Relaxed structures: P63/mmc Pt2B(0001) on I4/mcm CoSn2(110)

13 cells of Pt2B(0001) on 4 of CoSn2(110), with [2-750] along [1-1-1]; the film is strained by +2.8% and −2.5% in the plane and +0.0% along its normal. The learned potential PET-MAD placed the film on the substrate, for up to three pairs of terminations. DFT then relaxed up to 6 Å on each side of the interface, with the rest of the substrate held and the rest of the film rigid, and the same atoms of each slab alone.

The interface (39 B, 24 Co, 78 Pt and 48 Sn atoms), relaxed in r2SCAN+rVV10:
189
Lattice="10.4141 0 0 -4.7814 9.2516 0 0 0 40.32" pbc="T T F"
Sn 4.624 0.359 6.774
Sn 9.831 0.359 6.774
Sn 1.994 1.96 6.776
Sn 7.201 1.96 6.776
Sn 2.233 4.985 6.774
Sn 7.44 4.985 6.774
Sn -0.396 6.585 6.776
Sn 4.811 6.585 6.776
Sn -0.491 3.47 8.191
Sn 4.717 3.47 8.191
Sn -2.881 8.096 8.191
Sn 2.326 8.096 8.191
Co 0.706 1.159 9.084
Co 5.913 1.159 9.084
Co 2.113 3.472 9.086
Co 7.32 3.472 9.086
Co -1.685 5.785 9.084
Co 3.523 5.785 9.084
Co -0.278 8.097 9.086
Co 4.929 8.097 9.086
Sn 3.307 1.158 9.71
Sn 8.514 1.158 9.71
Sn 0.917 5.783 9.71
Sn 6.124 5.783 9.71
Sn 0.759 2.707 11.227
Sn 5.966 2.707 11.227
Sn -1.747 4.233 11.227
Sn 3.46 4.233 11.227
Sn -1.631 7.333 11.227
Sn 3.576 7.333 11.227
Sn -4.138 8.859 11.227
Sn 1.069 8.859 11.227
Sn 3.308 1.156 12.698
Sn 8.515 1.156 12.698
Sn 0.917 5.782 12.698
Sn 6.124 5.782 12.698
Co 0.704 1.156 13.438
Co 5.911 1.156 13.438
Co 2.112 3.469 13.438
Co 7.319 3.469 13.438
Co -1.687 5.782 13.438
Co 3.52 5.782 13.438
Co -0.279 8.095 13.438
Co 4.929 8.095 13.438
Sn 4.71 3.477 14.206
Sn -2.888 8.098 14.194
Sn 2.328 8.091 14.234
Sn -0.487 3.463 14.255
Sn 7.242 1.917 15.599
Sn 2.191 5.014 15.642
Sn 7.433 5.024 15.627
Sn 4.537 0.354 15.653
Sn 9.831 0.353 15.717
Sn 1.995 1.911 15.664
Sn -0.399 6.582 15.683
Sn 4.877 6.584 15.689
Sn 4.721 3.508 17.198
Sn 2.305 8.064 17.284
Sn -0.513 3.439 17.418
Co 5.89 1.153 17.747
Co 7.315 3.428 17.726
Co 2.095 3.502 17.779
Sn -2.871 8.125 17.838
Co -1.668 5.776 17.892
Co 3.539 5.794 17.901
Co -0.257 8.103 17.924
Co 0.681 1.165 17.97
Co 4.894 8.071 17.978
Sn 8.36 1.101 18.439
Sn 3.363 1.375 18.435
Sn 6.232 5.603 18.425
Sn 0.91 5.784 18.448
Pt 6.221 1.043 20.433
Pt 1.581 2.478 20.433
Pt 3.427 8.203 20.418
Pt -4.177 8.877 20.415
Pt 4.372 3.181 20.472
Pt 7.198 3.823 20.454
Pt -0.423 4.594 20.494
Pt 2.512 5.335 20.522
Pt -2.299 6.657 20.453
Pt 0.525 7.477 20.526
Pt 3.437 0.229 20.698
Pt 9.194 1.776 20.732
Pt 5.222 6.059 20.694
B 5.986 2.698 21.841
B 1.25 4.132 21.85
B 7.877 0.575 21.899
B 0.41 1.279 21.939
B 3.162 1.989 21.915
B 6.898 5.53 21.938
B -0.651 6.257 21.898
B 2.178 6.986 21.88
B 5.006 7.755 21.923
B -2.613 8.339 21.933
B -1.61 3.418 22.004
B 4.09 4.804 21.996
B 0.31 9.121 22.008
Pt 6.292 1.065 23.241
Pt 1.557 2.489 23.244
Pt -2.28 6.705 23.244
Pt 3.363 8.163 23.234
Pt 4.372 3.147 23.278
Pt 7.172 3.886 23.253
Pt -0.366 4.592 23.264
Pt 2.453 5.294 23.276
Pt 0.561 7.42 23.28
Pt -4.188 8.868 23.253
Pt 3.426 0.31 23.359
Pt 9.138 1.739 23.38
Pt 5.273 6.05 23.357
Pt 9.409 0.098 25.658
Pt 1.831 0.81 25.658
Pt 4.668 1.521 25.658
Pt 7.504 2.233 25.658
Pt -0.073 2.945 25.658
Pt 2.763 3.656 25.658
Pt 5.6 4.368 25.658
Pt -1.978 5.08 25.658
Pt 0.859 5.791 25.658
Pt 3.695 6.503 25.658
Pt 6.532 7.215 25.658
Pt -1.046 7.926 25.658
Pt 1.791 8.638 25.658
B 7.784 0.562 27.044
B 0.206 1.274 27.044
B 3.043 1.986 27.044
B 5.88 2.697 27.044
B -1.698 3.409 27.044
B 1.139 4.121 27.044
B 3.975 4.832 27.044
B 6.812 5.544 27.044
B -0.766 6.256 27.044
B 2.071 6.967 27.044
B 4.907 7.679 27.044
B -2.67 8.391 27.044
B 0.166 9.102 27.044
Pt 9.409 0.097 28.43
Pt 1.831 0.809 28.43
Pt 4.667 1.521 28.43
Pt 7.504 2.232 28.43
Pt -0.074 2.944 28.43
Pt 2.763 3.656 28.43
Pt 5.599 4.367 28.43
Pt -1.978 5.079 28.43
Pt 0.859 5.791 28.43
Pt 3.695 6.502 28.43
Pt 6.532 7.214 28.43
Pt -1.046 7.926 28.43
Pt 1.791 8.637 28.43
Pt 7.76 0.559 30.798
Pt 0.183 1.271 30.798
Pt 3.019 1.983 30.798
Pt 5.856 2.694 30.798
Pt -1.722 3.406 30.798
Pt 1.115 4.118 30.798
Pt 3.951 4.829 30.798
Pt 6.788 5.541 30.798
Pt -0.79 6.253 30.798
Pt 2.047 6.964 30.798
Pt 4.883 7.676 30.798
Pt -2.694 8.388 30.798
Pt 0.142 9.099 30.798
B 9.38 0.087 32.248
B 1.802 0.799 32.248
B 4.639 1.511 32.248
B 7.476 2.222 32.248
B -0.102 2.934 32.248
B 2.734 3.646 32.248
B 5.571 4.357 32.248
B -2.007 5.069 32.248
B 0.83 5.78 32.248
B 3.667 6.492 32.248
B 6.503 7.204 32.248
B -1.074 7.915 32.248
B 1.762 8.627 32.248
Pt 7.748 0.548 33.585
Pt 0.17 1.26 33.585
Pt 3.007 1.971 33.585
Pt 5.843 2.683 33.585
Pt -1.734 3.395 33.585
Pt 1.102 4.106 33.585
Pt 3.939 4.818 33.585
Pt 6.775 5.53 33.585
Pt -0.802 6.241 33.585
Pt 2.034 6.953 33.585
Pt 4.871 7.665 33.585
Pt -2.707 8.376 33.585
Pt 0.13 9.088 33.585

The strained slab of P63/mmc Pt2B(0001) alone (39 B and 78 Pt atoms), relaxed in r2SCAN+rVV10:
117
Lattice="10.4141 0 0 -4.7814 9.2516 0 0 0 26.88" pbc="T T F"
Pt 3.778 0.606 6.888
Pt 6.615 1.319 6.888
Pt -0.963 2.029 6.887
Pt 1.873 2.74 6.888
Pt 4.71 3.453 6.888
Pt 7.547 4.165 6.887
Pt -0.031 4.877 6.887
Pt 2.804 5.588 6.888
Pt 5.641 6.298 6.888
Pt -1.937 7.01 6.887
Pt 0.901 7.724 6.887
Pt 3.737 8.434 6.887
Pt -3.841 9.144 6.888
B 5.421 0.138 8.236
B 8.257 0.849 8.236
B 0.679 1.56 8.236
B 3.516 2.272 8.237
B 6.353 2.984 8.236
B -1.224 3.696 8.236
B 1.611 4.407 8.236
B 4.447 5.119 8.237
B 7.284 5.83 8.237
B -0.292 6.542 8.235
B 2.544 7.254 8.236
B 5.379 7.965 8.237
B -2.197 8.677 8.236
Pt 3.803 0.614 9.691
Pt 6.639 1.324 9.69
Pt -0.939 2.037 9.69
Pt 1.899 2.749 9.69
Pt 4.736 3.46 9.69
Pt 7.571 4.171 9.69
Pt -0.006 4.882 9.69
Pt 2.831 5.595 9.69
Pt 5.668 6.308 9.69
Pt -1.909 7.019 9.69
Pt 0.926 7.729 9.69
Pt 3.762 8.442 9.69
Pt -3.814 9.154 9.69
Pt 5.462 0.149 12.056
Pt 8.298 0.861 12.056
Pt 0.721 1.573 12.056
Pt 3.557 2.284 12.056
Pt 6.394 2.996 12.056
Pt -1.184 3.708 12.056
Pt 1.653 4.419 12.056
Pt 4.489 5.131 12.056
Pt 7.326 5.842 12.056
Pt -0.252 6.554 12.056
Pt 2.585 7.266 12.056
Pt 5.421 7.977 12.056
Pt -2.156 8.689 12.056
B 3.837 0.614 13.441
B 6.674 1.325 13.441
B -0.904 2.037 13.441
B 1.933 2.749 13.441
B 4.769 3.46 13.441
B 7.606 4.172 13.441
B 0.028 4.884 13.441
B 2.865 5.595 13.441
B 5.701 6.307 13.441
B -1.877 7.019 13.441
B 0.96 7.73 13.441
B 3.797 8.442 13.441
B -3.781 9.154 13.441
Pt 5.461 0.149 14.827
Pt 8.298 0.86 14.827
Pt 0.72 1.572 14.827
Pt 3.557 2.284 14.827
Pt 6.393 2.995 14.827
Pt -1.184 3.707 14.827
Pt 1.652 4.418 14.827
Pt 4.489 5.13 14.827
Pt 7.325 5.842 14.827
Pt -0.252 6.553 14.827
Pt 2.584 7.265 14.827
Pt 5.421 7.977 14.827
Pt -2.157 8.688 14.827
Pt 3.813 0.611 17.195
Pt 6.65 1.322 17.195
Pt -0.928 2.034 17.195
Pt 1.909 2.746 17.195
Pt 4.745 3.457 17.195
Pt 7.582 4.169 17.195
Pt 0.004 4.881 17.195
Pt 2.841 5.592 17.195
Pt 5.677 6.304 17.195
Pt -1.901 7.016 17.195
Pt 0.936 7.727 17.195
Pt 3.773 8.439 17.195
Pt -3.805 9.15 17.195
B 5.433 0.139 18.645
B 8.269 0.85 18.645
B 0.692 1.562 18.645
B 3.528 2.273 18.645
B 6.365 2.985 18.645
B -1.213 3.697 18.645
B 1.624 4.408 18.645
B 4.46 5.12 18.645
B 7.297 5.832 18.645
B -0.281 6.543 18.645
B 2.556 7.255 18.645
B 5.392 7.967 18.645
B -2.185 8.678 18.645
Pt 3.801 0.599 19.983
Pt 6.637 1.311 19.983
Pt -0.94 2.023 19.983
Pt 1.896 2.734 19.983
Pt 4.733 3.446 19.983
Pt 7.569 4.157 19.983
Pt -0.008 4.869 19.983
Pt 2.828 5.581 19.983
Pt 5.665 6.293 19.983
Pt -1.913 7.004 19.983
Pt 0.924 7.716 19.983
Pt 3.76 8.428 19.983
Pt -3.817 9.139 19.983

The interface (39 B, 24 Co, 78 Pt and 48 Sn atoms), relaxed in r2SCAN+rVV10:
189
Lattice="10.4141 0 0 -4.7814 9.2516 0 0 0 43.2" pbc="T T F"
Sn 1.375 2.332 7.578
Sn 6.582 2.332 7.578
Sn -1.016 6.958 7.578
Sn 4.191 6.958 7.578
Sn -0.985 3.772 8.461
Sn 4.222 3.772 8.461
Sn -3.376 8.398 8.461
Sn 1.831 8.398 8.461
Co 0.718 1.159 9.854
Co 5.925 1.159 9.854
Co 2.114 3.458 9.852
Co 7.321 3.458 9.852
Co -1.673 5.785 9.854
Co 3.534 5.785 9.854
Co -0.277 8.084 9.852
Co 4.93 8.084 9.852
Sn 3.337 1.143 10.154
Sn 8.544 1.143 10.154
Sn 0.947 5.768 10.154
Sn 6.154 5.768 10.154
Sn 0.748 2.715 11.889
Sn 5.955 2.715 11.889
Sn -1.736 4.226 11.915
Sn 3.471 4.226 11.915
Sn -1.643 7.341 11.889
Sn 3.564 7.341 11.889
Sn -4.127 8.852 11.915
Sn 1.081 8.852 11.915
Sn 3.308 1.156 13.352
Sn 8.515 1.156 13.352
Sn 0.917 5.782 13.352
Sn 6.124 5.782 13.352
Co 0.704 1.156 14.092
Co 5.911 1.156 14.092
Co 2.112 3.469 14.092
Co 7.319 3.469 14.092
Co -1.687 5.782 14.092
Co 3.52 5.782 14.092
Co -0.279 8.095 14.092
Co 4.929 8.095 14.092
Sn -0.491 3.469 14.833
Sn 4.716 3.469 14.833
Sn -2.882 8.095 14.833
Sn 2.325 8.095 14.833
Sn 9.769 0.382 16.335
Sn 2.096 1.865 16.262
Sn 7.325 1.981 16.304
Sn 2.103 4.949 16.314
Sn 7.335 5.069 16.266
Sn -0.342 6.545 16.333
Sn 4.615 0.44 16.362
Sn 4.819 6.489 16.354
Sn 2.318 8.091 17.989
Sn -0.498 3.469 18.145
Sn -2.889 8.093 18.126
Co 0.797 1.103 18.33
Co 2.145 3.324 18.341
Sn 4.707 3.467 18.328
Co 7.271 3.593 18.333
Co -1.787 5.835 18.336
Co 6.081 1.237 18.375
Co 3.363 5.705 18.372
Co -0.225 8.107 18.377
Co 4.862 8.062 18.373
Sn 2.469 1.545 20.179
Sn 6.922 5.386 20.163
Sn 9.961 0.393 20.335
Sn 5.306 0.159 20.436
Sn 7.584 2.311 20.365
Sn 1.837 4.625 20.363
Sn -0.557 6.542 20.355
Sn 4.113 6.779 20.437
Pt 3.661 0.656 22.502
Pt -1.015 2.021 22.539
Pt 0 4.923 22.535
Pt 5.735 6.276 22.52
Pt 6.566 1.308 22.647
Pt 1.83 2.795 22.569
Pt 7.573 4.151 22.557
Pt 2.826 5.625 22.64
Pt -1.89 7.039 22.64
Pt 0.887 7.789 22.605
Pt 3.739 8.399 22.614
Pt -3.905 9.169 22.635
Pt 4.692 3.462 22.672
B 5.351 0.148 24.033
B 8.21 0.847 24.019
B 0.632 1.589 23.995
B 3.469 2.328 23.985
B 6.297 3.01 24.018
B -1.237 3.715 23.95
B 1.587 4.44 24.032
B 4.443 5.105 24.013
B 7.307 5.832 24.013
B -0.324 6.568 24.048
B 5.362 7.969 24.016
B -2.27 8.678 24.011
B 2.505 7.287 24.053
Pt 3.731 0.64 25.285
Pt -0.991 2.049 25.32
Pt 1.851 2.761 25.336
Pt 7.537 4.157 25.327
Pt -0.05 4.881 25.323
Pt 5.643 6.291 25.294
Pt 6.59 1.337 25.366
Pt 4.695 3.46 25.426
Pt 2.811 5.604 25.365
Pt -1.957 7.027 25.383
Pt 0.877 7.739 25.362
Pt 3.74 8.453 25.366
Pt -3.866 9.178 25.379
Pt 9.75 0.402 27.726
Pt 2.172 1.113 27.726
Pt 5.009 1.825 27.726
Pt 7.845 2.537 27.726
Pt 0.268 3.248 27.726
Pt 3.104 3.96 27.726
Pt 5.941 4.672 27.726
Pt -1.637 5.383 27.726
Pt 1.2 6.095 27.726
Pt 4.036 6.807 27.726
Pt -3.541 7.518 27.726
Pt -0.705 8.23 27.726
Pt 2.132 8.942 27.726
B 5.288 0.155 29.112
B 8.125 0.866 29.112
B 0.547 1.578 29.112
B 3.384 2.289 29.112
B 6.22 3.001 29.112
B -1.357 3.713 29.112
B 1.479 4.425 29.112
B 4.316 5.136 29.112
B 7.152 5.848 29.112
B -0.425 6.56 29.112
B 2.411 7.271 29.112
B 5.248 7.983 29.112
B -2.33 8.694 29.112
Pt 9.749 0.401 30.498
Pt 2.172 1.113 30.498
Pt 5.008 1.824 30.498
Pt 7.845 2.536 30.498
Pt 0.267 3.248 30.498
Pt 3.104 3.959 30.498
Pt 5.94 4.671 30.498
Pt -1.637 5.383 30.498
Pt 1.199 6.094 30.498
Pt 4.036 6.806 30.498
Pt -3.542 7.518 30.498
Pt -0.705 8.229 30.498
Pt 2.131 8.941 30.498
Pt 5.264 0.151 32.866
Pt 8.101 0.863 32.866
Pt 0.523 1.575 32.866
Pt 3.36 2.286 32.866
Pt 6.196 2.998 32.866
Pt -1.381 3.71 32.866
Pt 1.455 4.421 32.866
Pt 4.292 5.133 32.866
Pt 7.129 5.845 32.866
Pt -0.449 6.556 32.866
Pt 2.388 7.268 32.866
Pt 5.224 7.98 32.866
Pt -2.354 8.691 32.866
B 9.721 0.391 34.316
B 2.143 1.103 34.316
B 4.98 1.814 34.316
B 7.816 2.526 34.316
B 0.239 3.238 34.316
B 3.075 3.949 34.316
B 5.912 4.661 34.316
B -1.666 5.373 34.316
B 1.171 6.084 34.316
B 4.007 6.796 34.316
B -3.57 7.508 34.316
B -0.734 8.219 34.316
B 2.103 8.931 34.316
Pt 5.252 0.14 35.653
Pt 8.089 0.852 35.653
Pt 0.511 1.563 35.653
Pt 3.348 2.275 35.653
Pt 6.184 2.987 35.653
Pt -1.393 3.698 35.653
Pt 1.443 4.41 35.653
Pt 4.28 5.122 35.653
Pt 7.116 5.833 35.653
Pt -0.461 6.545 35.653
Pt 2.375 7.257 35.653
Pt 5.212 7.968 35.653
Pt -2.366 8.68 35.653

The interface (39 B, 24 Co, 78 Pt and 48 Sn atoms), relaxed in r2SCAN+rVV10:
189
Lattice="10.4141 0 0 -4.7814 9.2516 0 0 0 40.32" pbc="T T F"
Sn 3.301 1.159 6.571
Sn 8.508 1.159 6.571
Sn 0.91 5.785 6.571
Sn 6.117 5.785 6.571
Co 0.698 1.153 7.515
Co 5.905 1.153 7.515
Co 2.113 3.47 7.515
Co 7.319 3.47 7.515
Co -1.692 5.779 7.515
Co 3.515 5.779 7.515
Co -0.278 8.095 7.515
Co 4.929 8.095 7.515
Sn -0.491 3.47 7.832
Sn 4.716 3.47 7.832
Sn -2.882 8.096 7.832
Sn 2.325 8.096 7.832
Sn 4.568 0.388 9.575
Sn 9.775 0.388 9.575
Sn 2.042 1.925 9.573
Sn 7.249 1.925 9.573
Sn 2.177 5.014 9.575
Sn 7.384 5.014 9.575
Sn -0.349 6.551 9.573
Sn 4.858 6.551 9.573
Sn -0.492 3.47 10.942
Sn 4.715 3.47 10.942
Sn -2.882 8.095 10.942
Sn 2.325 8.095 10.942
Co 0.704 1.156 11.752
Co 5.911 1.156 11.752
Co 2.112 3.469 11.752
Co 7.319 3.469 11.752
Co -1.687 5.782 11.752
Co 3.52 5.782 11.752
Co -0.279 8.095 11.752
Co 4.929 8.095 11.752
Sn 3.308 1.156 12.492
Sn 8.515 1.156 12.492
Sn 0.917 5.782 12.492
Sn 6.124 5.782 12.492
Sn 0.771 2.69 13.956
Sn 5.979 2.694 13.952
Sn -1.753 4.249 13.95
Sn 3.449 4.235 13.952
Sn -1.606 7.338 14.008
Sn 3.58 7.324 13.972
Sn -4.14 8.858 13.988
Sn 1.048 8.863 13.997
Sn 8.455 1.137 15.436
Sn 6.202 5.826 15.439
Sn 3.243 1.096 15.486
Sn 0.959 5.811 15.466
Co 0.635 1.141 16.198
Co 5.884 1.168 16.224
Co 2.119 3.435 16.184
Co 7.318 3.495 16.203
Co -1.608 5.794 16.212
Co 3.516 5.767 16.171
Co 4.919 8.066 16.157
Co -0.283 8.125 16.318
Sn -0.504 3.478 16.825
Sn 4.723 3.463 16.809
Sn 2.313 8.111 17.074
Sn -2.874 8.064 17.214
Sn 4.948 6.489 18.243
Sn 9.587 0.28 18.281
Sn 1.688 1.977 18.381
Sn 7.135 2.002 18.386
Sn 2.412 4.862 18.373
Sn 7.599 5.043 18.378
Sn 4.475 0.491 18.458
Sn -0.148 6.604 18.456
Pt -3.024 7.53 20.65
Pt 2.734 1.105 20.673
Pt 5.564 1.83 20.651
Pt 8.378 2.525 20.728
Pt 0.806 3.195 20.693
Pt 3.593 3.992 20.701
Pt 6.442 4.651 20.741
Pt -1.169 5.351 20.658
Pt 1.69 6.084 20.67
Pt -0.182 8.216 20.704
Pt 2.648 8.913 20.66
Pt -0.14 0.372 20.767
Pt 4.537 6.811 20.766
B 4.329 0.629 22.142
B 7.162 1.316 22.096
B -0.424 2.066 22.144
B 2.41 2.779 22.119
B 5.212 3.476 22.105
B 8.06 4.164 22.14
B 0.468 4.882 22.082
B 3.322 5.609 22.136
B 6.179 6.333 22.118
B -1.439 7.035 22.085
B 1.445 7.758 22.102
B 4.249 8.479 22.148
B -3.284 9.149 22.106
Pt 2.678 1.098 23.428
Pt 5.531 1.805 23.421
Pt -1.151 5.373 23.423
Pt 1.68 6.066 23.432
Pt -0.209 8.194 23.439
Pt -0.141 0.384 23.472
Pt 8.342 2.501 23.473
Pt 0.773 3.247 23.452
Pt 3.61 3.943 23.461
Pt 6.44 4.653 23.476
Pt 4.533 6.796 23.469
Pt -3.042 7.491 23.457
Pt 2.624 8.916 23.466
Pt 4.442 0.622 25.833
Pt 7.279 1.334 25.833
Pt -0.299 2.046 25.833
Pt 2.538 2.757 25.833
Pt 5.374 3.469 25.833
Pt 8.211 4.181 25.833
Pt 0.633 4.892 25.833
Pt 3.47 5.604 25.833
Pt 6.306 6.316 25.833
Pt -1.271 7.027 25.833
Pt 1.565 7.739 25.833
Pt 4.402 8.451 25.833
Pt -3.176 9.162 25.833
B -0.019 0.375 27.219
B 2.818 1.087 27.219
B 5.654 1.799 27.219
B 8.491 2.51 27.219
B 0.913 3.222 27.219
B 3.75 3.934 27.219
B 6.586 4.645 27.219
B -0.991 5.357 27.219
B 1.845 6.069 27.219
B 4.682 6.78 27.219
B -2.896 7.492 27.219
B -0.059 8.204 27.219
B 2.777 8.915 27.219
Pt 4.442 0.622 28.605
Pt 7.279 1.334 28.605
Pt -0.299 2.045 28.605
Pt 2.538 2.757 28.605
Pt 5.374 3.469 28.605
Pt 8.211 4.18 28.605
Pt 0.633 4.892 28.605
Pt 3.47 5.603 28.605
Pt 6.306 6.315 28.605
Pt -1.271 7.027 28.605
Pt 1.565 7.738 28.605
Pt 4.402 8.45 28.605
Pt -3.176 9.162 28.605
Pt -0.043 0.372 30.973
Pt 2.794 1.084 30.973
Pt 5.63 1.796 30.973
Pt 8.467 2.507 30.973
Pt 0.889 3.219 30.973
Pt 3.726 3.931 30.973
Pt 6.562 4.642 30.973
Pt -1.015 5.354 30.973
Pt 1.821 6.066 30.973
Pt 4.658 6.777 30.973
Pt -2.92 7.489 30.973
Pt -0.083 8.2 30.973
Pt 2.753 8.912 30.973
B 4.413 0.612 32.423
B 7.25 1.323 32.423
B -0.328 2.035 32.423
B 2.509 2.747 32.423
B 5.346 3.458 32.423
B 8.182 4.17 32.423
B 0.605 4.882 32.423
B 3.441 5.593 32.423
B 6.278 6.305 32.423
B -1.3 7.017 32.423
B 1.537 7.728 32.423
B 4.373 8.44 32.423
B -3.205 9.152 32.423
Pt -0.055 0.361 33.761
Pt 2.781 1.073 33.761
Pt 5.618 1.784 33.761
Pt 8.454 2.496 33.761
Pt 0.877 3.208 33.761
Pt 3.713 3.919 33.761
Pt 6.55 4.631 33.761
Pt -1.028 5.343 33.761
Pt 1.809 6.054 33.761
Pt 4.645 6.766 33.761
Pt -2.932 7.478 33.761
Pt -0.096 8.189 33.761
Pt 2.741 8.901 33.761
